Relaxed structures from a DFT study of SF6 adsorbed on α-cristobalite SiO2(101) with 4.9 single silanols per nm²

They can include metastable forms and reference structures, such as a clean host or a free molecule. Learned potentials proposed many of the starting structures, and made any amorphous part.

A slab (F6H16O64SSi32), relaxed in r2SCAN+rVV10 with the first 40 atoms held:
119
Lattice="12.8567 0 0 -2.0524 12.6918 0 0 0 29" pbc="T T F"
H 7.08 2.814 5
H 3.353 5.987 5
H -0.375 9.16 5
H 8.755 12.333 5
H 1.73 0.184 5.474
H 10.859 3.357 5.474
H 7.132 6.53 5.474
H 3.405 9.703 5.474
O 5.86 1.102 6.332
O 2.133 4.275 6.332
O 11.262 7.448 6.332
O 7.535 10.621 6.332
Si 6.589 2.542 6.355
Si 2.862 5.715 6.355
Si -0.866 8.888 6.355
Si 8.264 12.061 6.355
Si 2.254 0.294 6.843
O 9.267 0.518 6.773
Si 11.383 3.467 6.843
O 5.539 3.691 6.773
Si 7.656 6.64 6.843
O 1.812 6.864 6.773
Si 3.929 9.813 6.843
O 10.941 10.037 6.773
O 0 2.816 6.898
O 9.129 5.989 6.898
O 5.402 9.162 6.898
O 1.675 12.335 6.898
Si 5.232 0.017 7.345
O 2.383 1.84 7.29
Si 1.505 3.19 7.345
O 11.512 5.013 7.29
Si 10.634 6.363 7.345
O 7.785 8.186 7.29
Si 6.907 9.536 7.345
O 4.058 11.358 7.29
O 7.806 2.577 7.414
O 4.078 5.75 7.414
O 0.351 8.923 7.414
O 9.48 12.096 7.414
Si 9.106 1.719 7.853
O 10.407 2.676 7.863
Si 5.378 4.892 7.853
O 6.679 5.848 7.863
Si 1.651 8.064 7.854
O 2.952 9.021 7.863
Si 10.78 11.238 7.854
O -0.774 12.194 7.863
O 5.247 0.657 8.824
O 1.523 3.835 8.821
O 10.651 7.004 8.824
O 6.913 10.179 8.824
O 8.924 1.149 9.355
O 5.187 4.314 9.35
O 1.46 7.492 9.353
O 10.59 10.675 9.357
O 0.044 2.183 10.227
O 9.167 5.363 10.239
O 5.431 8.537 10.245
O 1.717 11.703 10.244
Si 4.56 0.426 10.26
Si 0.835 3.598 10.255
Si 9.966 6.772 10.261
Si 6.231 9.946 10.263
O 3.548 1.642 10.581
O -0.179 4.812 10.578
O 8.959 7.99 10.585
O 5.229 11.168 10.597
Si 9.376 1.375 10.895
Si 5.644 4.538 10.89
Si 1.914 7.709 10.895
Si 11.045 10.893 10.898
O 10.845 0.772 11.176
O 7.114 3.934 11.159
O 5.759 6.108 11.247
O 3.384 7.105 11.163
O -0.342 10.287 11.164
O 9.492 2.944 11.258
O 2.026 9.278 11.26
O -1.696 12.46 11.272
O 5.715 0.45 11.394
Si 12.396 1.155 11.383
O 1.99 3.619 11.389
Si 8.66 4.321 11.382
O 11.12 6.785 11.395
Si 4.932 7.487 11.385
O 7.392 9.955 11.388
Si 1.207 10.662 11.386
Si 3.315 2.757 11.736
Si -0.412 5.921 11.739
Si 8.719 9.103 11.741
Si 4.991 12.289 11.745
O 8.309 0.599 11.831
O 4.582 3.757 11.83
O 0.853 6.924 11.832
O 9.982 10.108 11.834
O -0.204 1.867 12.828
O 8.898 5.006 12.842
O 5.176 8.156 12.849
O 1.45 11.345 12.846
O 2.96 2.026 13.148
O -0.758 5.179 13.147
H 0.705 1.817 13.158
H 9.804 4.961 13.178
H 6.085 8.121 13.177
O 8.377 8.371 13.155
H 2.356 11.297 13.182
O 4.636 11.579 13.167
H 3.354 1.164 13.32
H -0.393 4.298 13.289
H 8.758 7.5 13.313
H 5.096 10.765 13.395
F 7.708 11.362 13.826
F 10.151 0.805 14.325
F 9.774 12.03 14.312
S 8.381 12.124 15.035
F 8.658 10.747 15.743
F 6.982 12.209 15.753
F 11.103 0.189 16.24

A slab (F6H16O64SSi32), relaxed in r2SCAN+rVV10 with the first 40 atoms held:
119
Lattice="12.8567 0 0 -2.0524 12.6918 0 0 0 29" pbc="T T F"
H 7.08 2.814 5
H 3.353 5.987 5
H -0.375 9.16 5
H 8.755 12.333 5
H 1.73 0.184 5.474
H 10.859 3.357 5.474
H 7.132 6.53 5.474
H 3.405 9.703 5.474
O 5.86 1.102 6.332
O 2.133 4.275 6.332
O 11.262 7.448 6.332
O 7.535 10.621 6.332
Si 6.589 2.542 6.355
Si 2.862 5.715 6.355
Si -0.866 8.888 6.355
Si 8.264 12.061 6.355
Si 2.254 0.294 6.843
O 9.267 0.518 6.773
Si 11.383 3.467 6.843
O 5.539 3.691 6.773
Si 7.656 6.64 6.843
O 1.812 6.864 6.773
Si 3.929 9.813 6.843
O 10.941 10.037 6.773
O 0 2.816 6.898
O 9.129 5.989 6.898
O 5.402 9.162 6.898
O 1.675 12.335 6.898
Si 5.232 0.017 7.345
O 2.383 1.84 7.29
Si 1.505 3.19 7.345
O 11.512 5.013 7.29
Si 10.634 6.363 7.345
O 7.785 8.186 7.29
Si 6.907 9.536 7.345
O 4.058 11.358 7.29
O 7.806 2.577 7.414
O 4.078 5.75 7.414
O 0.351 8.923 7.414
O 9.48 12.096 7.414
Si 9.105 1.719 7.852
O 10.408 2.674 7.864
Si 5.378 4.891 7.853
O 6.679 5.848 7.863
Si 1.651 8.065 7.854
O 2.953 9.021 7.863
Si 10.78 11.238 7.853
O -0.775 12.194 7.864
O 5.248 0.662 8.822
O 1.522 3.83 8.825
O 10.655 7.006 8.822
O 6.915 10.175 8.826
O 5.189 4.313 9.35
O 8.909 1.15 9.352
O 1.464 7.491 9.353
O 10.591 10.667 9.353
O 9.182 5.352 10.233
O 1.732 11.7 10.241
Si 4.568 0.426 10.259
O 0.063 2.176 10.25
Si 0.846 3.595 10.266
Si 9.971 6.767 10.258
O 5.45 8.534 10.261
Si 6.244 9.946 10.272
O 3.551 1.638 10.586
O -0.171 4.806 10.592
O 8.954 7.978 10.582
O 5.24 11.166 10.608
Si 9.381 1.37 10.886
Si 5.653 4.532 10.887
Si 1.926 7.707 10.892
Si 11.057 10.876 10.892
O 10.85 0.758 11.133
O 7.125 3.927 11.147
O -0.326 10.277 11.147
O 5.77 6.1 11.247
O 3.395 7.098 11.156
O 9.504 2.936 11.258
O 2.044 9.274 11.258
O -1.693 12.441 11.272
O 5.726 0.455 11.388
Si 12.395 1.133 11.383
O 2.003 3.62 11.396
Si 8.671 4.313 11.376
O 11.127 6.787 11.391
Si 4.942 7.479 11.392
O 7.411 9.963 11.395
Si 1.221 10.656 11.38
Si 3.326 2.753 11.742
Si -0.405 5.927 11.742
Si 8.729 9.091 11.739
Si 4.999 12.293 11.749
O 8.324 0.596 11.836
O 4.597 3.749 11.831
O 0.863 6.926 11.831
O 10.007 10.079 11.83
O 8.905 5.002 12.835
O 1.455 11.339 12.841
O -0.244 1.812 12.85
O 5.176 8.134 12.863
H 0.658 1.764 13.197
O 2.978 2.024 13.156
H 9.81 4.956 13.174
O -0.758 5.203 13.158
H 6.085 8.114 13.19
O 8.383 8.359 13.152
H 2.359 11.287 13.183
O 4.63 11.6 13.174
H 3.372 1.161 13.324
H -0.362 4.343 13.332
H 8.762 7.488 13.309
H 5.138 10.836 13.46
F 8.42 11.884 13.615
F 7.037 10.627 14.829
F 9.048 0.155 15.023
S 8.112 11.748 15.151
F 9.219 10.641 15.276
F 11.228 0.166 15.471
F 7.791 11.602 16.684

A slab (F6H16O64SSi32), relaxed in r2SCAN+rVV10 with the first 40 atoms held:
119
Lattice="12.8567 0 0 -2.0524 12.6918 0 0 0 29" pbc="T T F"
H 7.08 2.814 5
H 3.353 5.987 5
H -0.375 9.16 5
H 8.755 12.333 5
H 1.73 0.184 5.474
H 10.859 3.357 5.474
H 7.132 6.53 5.474
H 3.405 9.703 5.474
O 5.86 1.102 6.332
O 2.133 4.275 6.332
O 11.262 7.448 6.332
O 7.535 10.621 6.332
Si 6.589 2.542 6.355
Si 2.862 5.715 6.355
Si -0.866 8.888 6.355
Si 8.264 12.061 6.355
Si 2.254 0.294 6.843
O 9.267 0.518 6.773
Si 11.383 3.467 6.843
O 5.539 3.691 6.773
Si 7.656 6.64 6.843
O 1.812 6.864 6.773
Si 3.929 9.813 6.843
O 10.941 10.037 6.773
O 0 2.816 6.898
O 9.129 5.989 6.898
O 5.402 9.162 6.898
O 1.675 12.335 6.898
Si 5.232 0.017 7.345
O 2.383 1.84 7.29
Si 1.505 3.19 7.345
O 11.512 5.013 7.29
Si 10.634 6.363 7.345
O 7.785 8.186 7.29
Si 6.907 9.536 7.345
O 4.058 11.358 7.29
O 7.806 2.577 7.414
O 4.078 5.75 7.414
O 0.351 8.923 7.414
O 9.48 12.096 7.414
Si 9.106 1.719 7.853
O 10.408 2.675 7.864
Si 5.377 4.892 7.854
O 6.68 5.847 7.864
Si 1.651 8.065 7.854
O 2.953 9.021 7.863
Si 10.78 11.238 7.853
O -0.775 12.194 7.863
O 5.25 0.658 8.824
O 1.521 3.838 8.82
O 10.653 7.008 8.822
O 6.916 10.175 8.826
O 8.918 1.148 9.352
O 5.184 4.32 9.355
O 1.461 7.492 9.353
O 10.59 10.666 9.353
O 0.058 2.183 10.24
O 9.181 5.354 10.23
O 1.729 11.701 10.248
Si 4.569 0.425 10.263
Si 0.841 3.602 10.258
Si 9.969 6.77 10.258
O 5.451 8.522 10.251
Si 6.238 9.939 10.267
O 3.553 1.638 10.584
O -0.177 4.812 10.585
O 8.955 7.983 10.585
O 5.222 11.15 10.6
Si 9.382 1.365 10.89
Si 5.647 4.532 10.894
Si 1.919 7.709 10.893
Si 11.052 10.883 10.892
O 7.122 3.934 11.146
O 10.854 0.765 11.152
O 3.389 7.102 11.159
O -0.334 10.278 11.154
O 9.491 2.932 11.262
O 5.759 6.098 11.27
O 2.036 9.276 11.261
O -1.688 12.45 11.26
O 5.729 0.452 11.393
Si 12.402 1.143 11.382
O 2.003 3.632 11.383
Si 8.669 4.316 11.375
O 11.123 6.79 11.392
Si 4.936 7.481 11.391
O 7.4 9.962 11.394
Si 1.213 10.658 11.386
Si 3.315 2.755 11.736
Si -0.41 5.927 11.74
Si 8.723 9.098 11.74
Si 4.997 12.278 11.745
O 8.328 0.571 11.826
O 4.596 3.738 11.837
O 0.858 6.926 11.833
O 9.992 10.098 11.832
O -0.215 1.829 12.841
O 8.911 5.011 12.83
O 1.447 11.339 12.848
O 5.172 8.16 12.853
O 2.929 2.026 13.141
H 0.694 1.788 13.171
H 9.816 4.961 13.168
O -0.762 5.195 13.152
H 6.078 8.117 13.188
O 8.377 8.365 13.153
H 2.353 11.3 13.185
O 4.642 11.57 13.168
H 3.351 1.184 13.344
H -0.374 4.33 13.319
H 8.759 7.495 13.311
H 5.055 10.723 13.365
F 7.351 2.425 13.812
F 6.336 4.329 14.371
F 5.338 2.378 14.76
S 6.732 3.013 15.135
F 8.122 3.643 15.512
F 7.122 1.694 15.901
F 6.108 3.595 16.457

A slab (F6H16O64SSi32), relaxed in r2SCAN+rVV10 with the first 40 atoms held:
119
Lattice="12.8567 0 0 -2.0524 12.6918 0 0 0 29" pbc="T T F"
H 7.08 2.814 5
H 3.353 5.987 5
H -0.375 9.16 5
H 8.755 12.333 5
H 1.73 0.184 5.474
H 10.859 3.357 5.474
H 7.132 6.53 5.474
H 3.405 9.703 5.474
O 5.86 1.102 6.332
O 2.133 4.275 6.332
O 11.262 7.448 6.332
O 7.535 10.621 6.332
Si 6.589 2.542 6.355
Si 2.862 5.715 6.355
Si -0.866 8.888 6.355
Si 8.264 12.061 6.355
Si 2.254 0.294 6.843
O 9.267 0.518 6.773
Si 11.383 3.467 6.843
O 5.539 3.691 6.773
Si 7.656 6.64 6.843
O 1.812 6.864 6.773
Si 3.929 9.813 6.843
O 10.941 10.037 6.773
O 0 2.816 6.898
O 9.129 5.989 6.898
O 5.402 9.162 6.898
O 1.675 12.335 6.898
Si 5.232 0.017 7.345
O 2.383 1.84 7.29
Si 1.505 3.19 7.345
O 11.512 5.013 7.29
Si 10.634 6.363 7.345
O 7.785 8.186 7.29
Si 6.907 9.536 7.345
O 4.058 11.358 7.29
O 7.806 2.577 7.414
O 4.078 5.75 7.414
O 0.351 8.923 7.414
O 9.48 12.096 7.414
Si 9.106 1.719 7.853
O 10.408 2.675 7.864
Si 5.377 4.892 7.854
O 6.68 5.847 7.864
Si 1.651 8.065 7.854
O 2.953 9.021 7.863
Si 10.78 11.238 7.853
O -0.775 12.194 7.863
O 5.249 0.658 8.824
O 1.521 3.838 8.82
O 10.653 7.008 8.822
O 6.915 10.175 8.826
O 8.919 1.147 9.352
O 5.184 4.321 9.355
O 1.461 7.491 9.353
O 10.591 10.666 9.353
O 0.06 2.183 10.241
O 9.184 5.354 10.231
O 1.73 11.702 10.25
Si 4.57 0.426 10.264
Si 0.842 3.602 10.259
Si 9.97 6.771 10.259
O 5.453 8.522 10.251
Si 6.239 9.939 10.267
O 3.555 1.639 10.586
O -0.176 4.812 10.587
O 8.956 7.983 10.586
O 5.223 11.149 10.602
Si 9.384 1.364 10.889
Si 5.649 4.533 10.894
Si 1.921 7.709 10.892
Si 11.053 10.883 10.892
O 7.124 3.934 11.143
O 10.856 0.765 11.15
O 3.39 7.101 11.156
O -0.333 10.277 11.153
O 9.493 2.931 11.262
O 5.761 6.098 11.271
O 2.039 9.276 11.259
O -1.686 12.45 11.26
O 5.731 0.454 11.392
Si 12.403 1.142 11.382
O 2.005 3.633 11.383
Si 8.671 4.315 11.374
O 11.125 6.792 11.392
Si 4.937 7.48 11.39
O 7.401 9.963 11.394
Si 1.215 10.657 11.386
Si 3.317 2.756 11.738
Si -0.408 5.928 11.741
Si 8.725 9.099 11.741
Si 4.998 12.278 11.745
O 8.331 0.57 11.826
O 4.599 3.739 11.838
O 0.86 6.926 11.833
O 9.993 10.098 11.832
O -0.215 1.827 12.841
O 8.91 5.008 12.83
O 1.448 11.334 12.85
O 5.17 8.159 12.853
O 2.93 2.03 13.143
H 0.694 1.786 13.172
H 9.814 4.957 13.17
O -0.762 5.199 13.153
H 6.076 8.116 13.19
O 8.378 8.368 13.154
H 2.354 11.295 13.186
O 4.643 11.573 13.17
H -0.369 4.336 13.325
H 8.764 7.501 13.317
H 3.363 1.197 13.356
H 5.056 10.727 13.369
F 7.335 2.433 13.786
F 6.336 4.331 14.389
F 5.335 2.377 14.76
S 6.737 3.001 15.126
F 8.135 3.619 15.494
F 7.133 1.668 15.864
F 6.134 3.563 16.467
